Relaxed structures: Im-3m V(100) on P21/m ZrSe3(001)

9 cells of V(100) on 4 of ZrSe3(001), with [03-1] along [1-20]; the film is strained by +3.9% and −1.8% in the plane and −0.9% along its normal. The learned potential PET-MAD placed the film on the substrate, for up to three pairs of terminations. DFT then relaxed up to 6 Å on each side of the interface, with the rest of the substrate held and the rest of the film rigid, and the same atoms of each slab alone.

The interface (Se72V72Zr24), relaxed in r2SCAN+rVV10:
168
Lattice="7.522 5.4177 0 -7.522 5.4177 0 0 0 50.4" pbc="T T F"
Se -2.828 2.155 6.649
Se 0.933 2.155 6.649
Se -6.58 5.232 6.624
Se -2.819 5.232 6.624
Se 0.942 5.232 6.624
Se 4.703 5.232 6.624
Se -2.828 7.573 6.649
Se 0.933 7.573 6.649
Zr -0.943 0.978 8.269
Zr -4.704 6.396 8.269
Zr -0.943 6.396 8.269
Zr 2.818 6.396 8.269
Se -4.701 3.69 9.256
Se -0.94 3.69 9.256
Se 2.821 3.69 9.256
Se -0.94 9.107 9.256
Se 0.939 0.977 10.252
Se -2.822 6.395 10.252
Se 0.939 6.395 10.252
Se 4.7 6.395 10.252
Zr -2.821 3.689 11.238
Zr 0.94 3.688 11.238
Zr 4.701 3.689 11.238
Zr 0.94 9.106 11.238
Se -0.94 2.49 12.842
Se 2.821 2.49 12.842
Se -0.94 7.908 12.842
Se 2.821 7.908 12.842
Se -4.701 4.844 12.9
Se -0.94 4.844 12.9
Se 2.821 4.844 12.9
Se 6.582 4.844 12.9
Se 0.94 1.056 16.079
Se -2.821 3.41 16.136
Se 0.94 3.41 16.136
Se 4.701 3.41 16.136
Se -2.821 6.474 16.079
Se 0.94 6.474 16.079
Se 4.701 6.474 16.079
Se 0.94 8.828 16.136
Zr -0.94 2.211 17.741
Zr 2.821 2.211 17.741
Zr -0.94 7.629 17.741
Zr 2.821 7.629 17.741
Se -4.701 4.924 18.713
Se -0.94 4.924 18.713
Se 2.821 4.924 18.713
Se 6.582 4.924 18.713
Se -2.821 2.209 19.729
Se 0.94 2.209 19.729
Se -2.821 7.627 19.729
Se 0.94 7.627 19.729
Zr -6.582 4.922 20.702
Zr -2.821 4.922 20.702
Zr 0.94 4.922 20.702
Zr 4.701 4.922 20.702
Se -4.701 3.724 22.306
Se -0.94 3.724 22.306
Se 2.821 3.724 22.306
Se -0.94 9.141 22.306
Se -4.701 6.078 22.364
Se -0.94 6.078 22.364
Se 2.821 6.078 22.364
Se 6.582 6.078 22.364
Se -2.821 2.29 25.543
Se 0.94 2.29 25.543
Se -2.821 7.708 25.543
Se 0.94 7.708 25.543
Se -2.821 4.644 25.6
Se 0.94 4.644 25.6
Se 4.701 4.644 25.6
Se 0.94 10.062 25.6
Zr -4.701 3.445 27.205
Zr -0.94 3.445 27.205
Zr 2.821 3.445 27.205
Zr -0.94 8.863 27.205
Se -0.982 0.712 28.195
Se -4.688 6.142 28.248
Se -1.012 6.148 28.214
Se 2.812 6.151 28.153
Se 0.963 3.379 29.109
Se -2.825 3.449 29.23
Se 0.923 8.883 29.235
Se 4.705 3.405 29.287
Zr 0.898 0.654 30.138
Zr 0.92 6.216 30.076
Zr 4.622 6.024 30.156
Zr -2.828 6.144 30.229
Se -0.978 1.796 31.586
Se 2.875 7.261 31.659
Se 0.982 4.414 31.846
Se -0.833 7.275 32.095
Se -4.917 6.911 32.192
Se 0.834 9.83 32.433
Se 4.275 4.178 32.455
Se -2.502 4.626 32.455
V -2.849 7.111 33.497
V 0.395 1.156 33.631
V -0.33 5.266 33.621
V 1.339 7.635 33.571
V -1.938 2.656 33.744
V 2.142 3.519 33.682
V -4.605 4.742 33.685
V 3.745 6.152 33.748
V -1.171 9.42 33.736
V -4.918 6.852 35.015
V -0.779 7.441 35.025
V 0.085 3.222 35.096
V 4.258 3.889 35.084
V -2.449 5.017 35.058
V 1.729 5.671 35.094
V 0.904 9.867 35.086
V 5.951 6.227 35.184
V 3.382 8.068 35.16
V 2.213 3.543 36.528
V -4.519 4.779 36.509
V -0.374 5.392 36.514
V -2.848 7.168 36.52
V 1.295 7.773 36.541
V -1.169 9.573 36.544
V 0.547 1.165 36.556
V -1.996 2.978 36.575
V 3.816 5.989 36.591
V 0.114 3.288 38.044
V -2.405 5.1 38.028
V 1.746 5.691 38.049
V -4.909 6.891 38.014
V -0.753 7.497 38.02
V 0.93 9.908 38.044
V 4.274 3.874 38.056
V 5.956 6.311 38.084
V 3.428 8.089 38.066
V 0.523 1.179 39.486
V -1.984 2.985 39.486
V 2.195 3.587 39.486
V -4.491 4.791 39.486
V -0.312 5.393 39.486
V 3.866 5.995 39.486
V -2.82 7.199 39.486
V 1.359 7.801 39.486
V -1.148 9.607 39.486
V 0.105 3.284 40.995
V 4.284 3.885 40.995
V -2.402 5.089 40.995
V 1.776 5.691 40.995
V 5.955 6.293 40.995
V -4.91 6.895 40.995
V -0.731 7.497 40.995
V 3.448 8.099 40.995
V 0.941 9.905 40.995
V 0.522 1.173 42.486
V -1.986 2.978 42.486
V 2.193 3.58 42.486
V -4.493 4.784 42.486
V -0.314 5.386 42.486
V 3.865 5.988 42.486
V -2.821 7.192 42.486
V 1.358 7.794 42.486
V -1.15 9.6 42.486
V 0.102 3.275 43.801
V 4.281 3.877 43.801
V -2.406 5.081 43.801
V 1.773 5.683 43.801
V 5.952 6.285 43.801
V -4.913 6.887 43.801
V -0.734 7.489 43.801
V 3.445 8.091 43.801
V 0.938 9.897 43.801

The strained slab of Im-3m V(100) alone (V72), relaxed in r2SCAN+rVV10:
72
Lattice="7.522 5.4177 0 -7.522 5.4177 0 0 0 24" pbc="T T F"
V 0.48 1.137 7.015
V -2.027 2.943 7.015
V 2.152 3.545 7.015
V -4.534 4.748 7.015
V -0.355 5.351 7.015
V 3.824 5.952 7.015
V -2.863 7.156 7.015
V 1.316 7.758 7.015
V -1.191 9.564 7.015
V 0.065 3.247 8.281
V 4.244 3.849 8.281
V -2.443 5.053 8.281
V 1.736 5.654 8.281
V 5.915 6.257 8.281
V -4.95 6.858 8.281
V -0.771 7.46 8.281
V 3.408 8.062 8.281
V 0.9 9.868 8.281
V 0.485 1.143 9.765
V -2.022 2.949 9.765
V 2.157 3.551 9.765
V -4.529 4.755 9.765
V -0.351 5.357 9.765
V 3.828 5.959 9.765
V -2.858 7.162 9.765
V 1.321 7.765 9.765
V -1.186 9.57 9.765
V 0.07 3.252 11.277
V 4.248 3.854 11.277
V -2.438 5.058 11.277
V 1.741 5.66 11.277
V 5.92 6.262 11.277
V -4.945 6.864 11.277
V -0.766 7.466 11.277
V 3.413 8.068 11.277
V 0.905 9.874 11.277
V 0.488 1.146 12.715
V -2.019 2.952 12.715
V 2.16 3.554 12.715
V -4.526 4.758 12.715
V -0.347 5.359 12.715
V 3.831 5.961 12.715
V -2.855 7.165 12.715
V 1.324 7.767 12.715
V -1.183 9.573 12.715
V 0.07 3.25 14.224
V 4.249 3.852 14.224
V -2.438 5.056 14.224
V 1.741 5.658 14.224
V 5.92 6.26 14.224
V -4.945 6.862 14.224
V -0.766 7.463 14.224
V 3.413 8.066 14.224
V 0.906 9.871 14.224
V 0.487 1.139 15.715
V -2.021 2.945 15.715
V 2.158 3.547 15.715
V -4.528 4.751 15.715
V -0.349 5.353 15.715
V 3.83 5.955 15.715
V -2.857 7.158 15.715
V 1.322 7.76 15.715
V -1.185 9.566 15.715
V 0.067 3.242 17.03
V 4.246 3.844 17.03
V -2.441 5.048 17.03
V 1.738 5.649 17.03
V 5.917 6.252 17.03
V -4.948 6.854 17.03
V -0.769 7.455 17.03
V 3.41 8.057 17.03
V 0.902 9.863 17.03
